Relaxed surfaces of IrMg6V11O36 (Cm)

Miller indices refer to the conventional cell with roughly a = 13.1 Å, b = 10.5 Å, c = 9.3 Å, beta = 108.5°. A slab's termination, or an adsorbate's site, needn't be the most stable one. Unless it was free, the lattice is the bulk crystal's, which may come from another functional.

A (100) slab (2 Ir, 12 Mg, 72 O and 22 V atoms, net moment 2 μB), relaxed in r2SCAN with the first 42 atoms held:
108
Lattice="9.3534 0 0 0 10.4395 0 0 0 26.2421" pbc="T T F"
O 5.826 3.466 10.722
O 5.826 6.974 10.722
O 1.09 5.22 10.827
O 8.21 0 11.632
O 3.569 1.71 11.681
O 3.569 8.729 11.681
O 8.271 3.479 11.782
O 3.755 5.22 11.799
O 8.271 6.96 11.782
V 6.629 0 12.099
V 1.961 1.679 12.078
V 1.961 8.761 12.078
V 6.653 3.46 12.165
V 6.653 6.979 12.165
Ir 2.057 5.22 12.45
O 6.419 1.722 12.7
O 1.697 3.337 12.692
O 6.389 5.22 12.736
O 1.697 7.102 12.692
O 6.419 8.718 12.7
O 1.74 0 12.758
O 4.981 0 13.509
O 0.221 1.698 13.484
O 4.998 3.454 13.501
O 0.331 5.22 13.517
O 4.998 6.985 13.501
O 0.221 8.742 13.484
V 0.034 3.413 14.046
V 4.78 5.22 13.983
V 0.034 7.026 14.046
V 0.063 0 14.123
V 4.764 1.723 14.094
V 4.764 8.716 14.094
O 3.062 5.22 14.297
O 7.809 0 14.527
O 3.173 1.727 14.533
O 7.781 3.491 14.474
O 7.781 6.949 14.474
O 3.173 8.713 14.533
O 0.9 3.425 15.461
O 5.524 5.22 15.454
O 0.9 7.015 15.461
O 7.6 0 7.216
O 2.911 1.754 7.186
O 7.604 3.492 7.193
O 2.913 5.22 7.196
O 7.604 6.948 7.193
O 2.911 8.685 7.186
V 2.666 0 7.799
V 7.358 1.752 7.836
V 2.678 3.484 7.841
V 2.678 6.955 7.841
V 7.358 8.688 7.836
V 7.378 5.22 7.852
O 1.109 0 8.257
O 5.802 1.752 8.316
O 5.828 5.22 8.348
O 5.802 8.687 8.316
O 1.139 3.488 8.355
O 1.139 6.951 8.355
O 3.575 0 9.2
O 8.27 1.767 9.229
O 3.62 3.488 9.23
O 8.309 5.22 9.244
O 3.62 6.951 9.23
O 8.27 8.672 9.229
Mg 9.308 0 9.92
Mg 4.644 1.739 9.961
Mg 4.659 5.22 9.977
Mg 4.644 8.7 9.961
Mg 0.054 3.539 10.072
Mg 0.054 6.9 10.072
O 5.745 0 10.691
O 1.101 1.662 10.652
O 1.101 8.778 10.652
O 0.943 0 15.539
O 5.62 1.683 15.538
O 5.62 8.757 15.538
Mg 2.048 5.22 16.118
Mg 2.058 1.78 16.23
Mg 6.771 3.464 16.196
Mg 6.771 6.975 16.196
Mg 2.058 8.659 16.23
Mg 6.779 0 16.278
O 3.146 3.567 16.811
O 3.146 6.873 16.811
O 7.814 5.22 16.929
O 7.785 1.721 17.022
O 7.785 8.719 17.022
O 2.786 0 17.327
O 5.647 3.611 17.802
O 0.917 5.22 17.825
O 5.647 6.828 17.802
O 0.916 1.856 17.882
O 0.916 8.583 17.882
V 4.072 3.577 18.217
V 4.072 6.862 18.217
V 8.726 5.22 18.334
V 8.74 1.76 18.402
V 8.74 8.679 18.402
Ir 4.126 0 18.51
O 5.851 0 18.456
O 3.873 1.913 18.844
O 3.873 8.526 18.844
O 8.583 0 19.027
O 8.474 3.501 19.012
O 3.758 5.22 18.978
O 8.474 6.938 19.012

A (010) slab (2 Ir, 12 Mg, 72 O and 22 V atoms, net moment 4 μB), relaxed in r2SCAN with the first 36 atoms held:
108
Lattice="9.3534 0 0 4.1127 12.408 0 0 0 23.5446" pbc="T T F"
Mg 0.084 0.095 10.842
O 3.156 6.842 10.813
V 4.017 8.28 10.841
O 5.826 0.72 10.917
O 8.271 1.78 10.903
V 6.653 2.163 10.922
O 4.998 3.499 10.928
O 7.781 4.472 10.891
Mg 6.731 6.202 10.919
O 5.626 7.883 10.872
O 8.476 8.902 10.884
O 11.63 9.686 10.86
V 6.82 10.296 10.885
O 5.23 10.736 10.889
O 7.688 11.722 10.89
O 1.697 2.69 11.045
V 9.387 4.044 10.969
O 10.253 5.46 10.957
O 3.753 8.894 12.5
O 7.882 6.924 12.628
O 10.327 7.984 12.642
V 8.709 8.367 12.622
O 7.055 9.703 12.616
V 11.443 10.248 12.576
O 12.309 11.664 12.587
Mg 8.787 12.406 12.626
O 1.1 0.638 12.731
O 3.569 1.679 12.672
V 1.961 2.076 12.704
O 6.419 2.698 12.661
O 9.574 3.482 12.685
V 4.764 4.092 12.659
O 3.173 4.532 12.655
O 5.632 5.518 12.655
Mg 2.141 6.299 12.702
O 9.837 10.676 12.653
O 8.161 1.929 6.973
O 5.455 7.831 7.04
O 5.398 10.856 7.014
O 1.278 2.332 7.237
O 7.783 4.496 7.224
O 5.155 3.472 7.334
O 8.191 8.944 7.339
O 11.978 9.585 7.284
O 10.309 5.112 7.416
V 6.556 2.271 7.525
V 9.356 3.808 7.467
V 3.885 8.279 7.548
V 6.916 10.328 7.544
Mg 0.259 0.347 7.562
O 5.885 0.81 7.637
Mg 6.612 6.189 7.67
O 3.122 6.865 7.749
O 7.744 11.707 7.703
O 3.035 4.259 9.049
O 10.162 7.824 8.995
V 8.606 8.372 9.009
V 11.606 10.253 8.964
O 9.987 10.636 8.993
O 12.431 11.706 8.998
O 3.741 1.832 9.108
Ir 2.014 2.418 9.093
V 4.743 3.916 9.053
O 6.529 2.794 9.202
O 9.548 3.411 9.213
O 5.481 5.414 9.165
Mg 11.302 6.092 9.192
O 7.695 6.945 9.155
O 3.945 8.978 9.172
O 6.859 9.69 9.184
Mg 8.879 12.401 9.225
O 1.124 0.772 9.271
Mg 6.822 6.197 14.319
O 3.181 6.976 14.274
O 8.586 8.998 14.343
O 11.605 9.615 14.332
O 5.638 0.741 14.389
O 1.889 2.774 14.373
O 4.803 3.486 14.36
O 5.798 8.036 14.437
O 7.537 11.618 14.38
Mg 13.358 12.296 14.352
O 8.106 1.62 14.549
V 6.549 2.168 14.535
O 10.375 5.502 14.546
Ir 4.07 8.622 14.452
V 6.799 10.12 14.492
O 5.091 10.463 14.496
V 9.549 4.049 14.58
O 7.931 4.432 14.551
O 1.065 0.661 15.796
O 5.688 5.503 15.842
O 7.941 7.014 15.907
Mg 8.668 12.393 15.874
V 1.829 2.075 15.996
V 4.86 4.124 16
Mg 2.315 6.551 15.982
V 8.612 8.475 16.02
V 11.412 10.012 16.077
O 12.366 11.316 16.129
O 6.134 2.74 16.206
O 7.212 9.676 16.211
O 9.922 3.381 16.261
O 3.334 8.536 16.308
O 9.839 10.7 16.32
O 3.399 1.627 16.505
O 3.341 4.652 16.531
O 10.218 8.133 16.572

A (201) slab (3 Ir, 18 Mg, 108 O and 33 V atoms, net moment 6 μB), relaxed in r2SCAN with the first 66 atoms held:
162
Lattice="10.4395 0 0 5.2197 12.9874 0 0 0 28.8515" pbc="T T F"
O 5.22 10.187 11.748
O 8.742 10.074 11.772
O 12.137 10.074 11.772
V 10.439 6.826 11.962
V 3.46 6.878 12.009
V 6.979 6.878 12.009
V 7.026 10.179 12.355
V 10.439 10.241 12.408
V 13.853 10.179 12.355
O 5.22 6.919 12.635
O 8.718 6.928 12.59
O 12.161 6.928 12.59
O 1.71 3.938 13.056
O 8.729 3.938 13.056
O 5.22 4.157 13.071
O 7.015 11.616 13.184
O 13.864 11.616 13.184
O 10.439 11.687 13.234
Mg 5.22 12.927 13.226
Mg 3.54 0.119 13.329
Mg 6.9 0.119 13.329
O 1.651 1.271 13.321
O 8.789 1.271 13.321
O 5.22 1.352 13.49
O 6.949 8.972 13.498
O 10.439 9.022 13.531
O 13.93 8.972 13.498
O 3.454 6.063 13.972
O 6.985 6.063 13.972
O 10.439 6.051 13.988
V 1.679 2.714 14.173
V 8.761 2.714 14.173
Ir 5.22 2.977 14.454
V 5.22 6.101 14.5
V 8.716 6.14 14.605
V 12.163 6.14 14.605
O 3.337 2.776 14.839
O 7.102 2.776 14.839
O 10.439 2.845 14.876
O 5.22 12.762 15.264
O 5.22 7.458 15.437
O 8.712 7.584 15.444
O 12.167 7.584 15.444
O 8.699 12.886 15.367
O 12.18 12.886 15.367
Mg 6.976 8.876 15.519
Mg 10.439 8.885 15.53
Mg 13.903 8.876 15.519
O 5.22 4.742 15.597
O 5.22 10.136 15.613
O 8.685 10.232 15.604
O 12.194 10.232 15.604
O 8.713 4.952 15.751
O 12.166 4.952 15.751
O 1.698 1.857 16.24
O 8.742 1.857 16.24
O 5.22 1.969 16.216
V 5.22 11.596 16.43
V 8.68 11.648 16.477
V 12.199 11.648 16.477
V 3.413 1.961 16.823
V 7.026 1.961 16.823
V 10.439 2.024 16.876
O 6.941 11.699 17.058
O 10.439 11.689 17.103
O 13.938 11.699 17.058
O 3.478 5.474 7.103
O 6.961 5.474 7.103
O 10.439 5.49 7.11
V 5.22 5.63 7.772
V 8.694 5.603 7.781
V 12.185 5.603 7.781
O 5.22 7.203 8.362
O 8.683 7.16 8.416
O 12.195 7.16 8.416
O 8.78 9.674 8.733
O 12.098 9.674 8.733
O 8.713 12.403 8.738
O 12.166 12.403 8.738
O 5.22 12.493 8.663
Mg 10.439 8.398 8.876
O 5.22 4.633 9.048
O 8.704 4.569 9.03
O 12.174 4.569 9.03
Mg 3.498 8.537 8.962
Mg 6.942 8.537 8.962
O 5.22 9.658 8.964
O 1.726 1.349 9.441
O 8.713 1.349 9.441
O 5.22 1.348 9.45
V 8.758 11.093 9.699
V 12.121 11.093 9.699
V 3.489 1.274 10.043
V 6.951 1.274 10.043
V 10.439 1.268 10.009
Ir 5.22 11.274 9.98
O 7.1 11.014 10.367
O 13.778 11.014 10.367
O 10.439 11.108 10.412
O 10.439 2.741 10.832
O 3.484 2.822 10.768
O 6.956 2.822 10.768
O 10.439 8.018 10.808
O 3.477 8.122 10.893
O 6.963 8.122 10.893
Mg 1.751 4.023 11.002
Mg 5.22 4.032 11
Mg 8.689 4.023 11.002
O 10.439 0.026 11.203
O 10.439 5.38 11.155
O 3.466 5.465 11.156
O 6.973 5.465 11.156
O 3.49 0.222 11.306
O 6.95 0.222 11.306
O 3.522 8.714 17.503
O 6.918 8.714 17.503
O 3.422 3.402 17.633
O 7.017 3.402 17.633
O 10.439 8.862 17.57
O 10.439 3.466 17.681
Mg 5.22 4.784 17.701
Mg 8.69 4.904 17.806
Mg 12.189 4.904 17.806
O 3.572 6.042 17.88
O 6.868 6.042 17.88
O 3.494 0.765 17.987
O 6.945 0.765 17.987
O 10.439 0.813 18.023
O 10.439 6.025 18.171
O 8.688 10.843 18.449
O 12.191 10.843 18.449
O 5.22 10.845 18.467
V 3.547 7.551 18.682
V 6.892 7.551 18.682
Ir 10.439 7.725 18.953
V 10.439 10.835 19.007
V 6.946 10.816 19.078
V 13.933 10.816 19.078
O 8.538 7.479 19.349
O 12.341 7.479 19.349
O 5.22 7.499 19.408
O 5.22 4.237 19.716
O 1.779 4.324 19.784
O 8.66 4.324 19.784
Mg 3.455 0.486 19.925
Mg 6.985 0.486 19.925
Mg 10.439 0.466 19.935
O 10.439 9.475 20.011
O 6.963 12.245 20.041
O 10.439 12.193 20.013
O 13.915 12.245 20.041
O 6.944 9.564 20.08
O 13.935 9.564 20.08
O 5.22 1.695 20.489
O 1.747 1.754 20.465
O 8.692 1.754 20.465
V 5.22 3.3 21.032
V 1.749 3.334 21.056
V 8.691 3.334 21.056
O 3.496 3.466 21.718
O 6.944 3.466 21.718
O 10.439 3.485 21.71

A (20-1) slab (2 Ir, 12 Mg, 72 O and 22 V atoms, net moment 2 μB), relaxed in r2SCAN with the first 48 atoms held:
108
Lattice="10.4395 0 0 -5.2197 9.5779 0 0 0 27.2675" pbc="T T F"
O -3.491 7.935 11.491
O 0 7.922 11.55
O 3.491 7.935 11.491
O 3.522 0.365 11.898
O 6.917 0.365 11.898
O 0 0.427 11.995
V 3.541 2.601 11.954
V 6.898 2.601 11.954
Mg 0 6.008 12.141
Mg 3.463 6.015 12.129
Mg 6.976 6.015 12.129
V -3.413 9.436 12.205
V 3.413 9.436 12.205
O 1.882 2.002 12.251
O 5.22 1.992 12.33
O 8.557 2.002 12.251
Ir 0 2.433 12.3
V 0 9.408 12.283
O 3.51 4.084 12.694
O 6.93 4.084 12.694
O 0 4.149 12.904
O 5.22 6.381 13.339
O -1.754 6.424 13.425
O 1.754 6.424 13.425
O -3.425 9.179 13.845
O 3.425 9.179 13.845
O 0 9.159 13.929
O 0 2.002 14.358
O 3.493 1.934 14.61
O 6.947 1.934 14.61
O -1.766 3.994 15.006
O 1.766 3.994 15.006
O 5.22 3.975 15.001
V 5.22 6.144 14.994
Mg 0 0.034 15.083
V -1.76 6.119 15.06
V 1.76 6.119 15.06
V 0 3.515 15.232
Mg 3.54 0.003 15.288
Mg 6.9 0.003 15.288
V 3.497 3.431 15.305
V 6.943 3.431 15.305
O 0 5.549 15.324
O 3.498 5.595 15.316
O 6.941 5.595 15.316
O 5.22 7.651 15.663
O -1.74 7.6 15.816
O 1.74 7.6 15.816
O 0 8.648 7.008
O -3.437 9.023 7.305
O 3.437 9.023 7.305
O 5.22 4.466 8.436
O -1.788 4.296 8.638
O 1.788 4.296 8.638
V 0 8.632 8.581
O 0 6.265 8.801
V -3.44 8.597 8.818
V 3.44 8.597 8.818
O -3.44 6.42 8.854
O 3.44 6.42 8.854
O 5.22 0.697 9.076
Mg 5.22 2.628 9.146
O -1.679 8.005 9.106
O 1.679 8.005 9.106
O 5.22 7.965 9.075
V -1.723 5.851 9.239
V 1.723 5.851 9.239
V 5.22 5.952 9.203
Mg 1.722 2.485 9.507
Mg 8.718 2.485 9.507
O 1.743 0.521 9.697
O 8.696 0.521 9.697
O 3.568 2.858 10.29
O 6.871 2.858 10.29
O 0 2.782 10.445
O 5.22 5.625 10.846
O -1.719 5.644 10.914
O 1.719 5.644 10.914
O 1.656 0.436 16.39
O 8.783 0.436 16.39
O 5.22 0.28 16.472
O 0 3.141 16.867
O 3.553 3.142 16.974
O 6.886 3.142 16.974
O -1.665 5.443 17.722
O 1.665 5.443 17.722
Mg -1.771 3.534 17.855
Mg 1.771 3.534 17.855
V 1.664 0.256 18.068
V 8.776 0.256 18.068
Mg 5.22 3.028 18.213
O -3.706 7.22 18.242
O 3.706 7.22 18.242
Ir 0 9.385 18.237
O -1.98 9.027 18.394
O 1.98 9.027 18.394
O 5.22 9.383 18.545
V -1.968 6.888 18.607
V 1.968 6.888 18.607
O 0 7.57 18.58
O 1.818 1.782 18.7
O 8.622 1.782 18.7
O 5.22 4.849 18.724
V 5.22 6.532 18.979
O 5.22 1.341 19.212
O -1.972 6.476 20.123
O 1.972 6.476 20.123
O 5.22 6.816 20.531
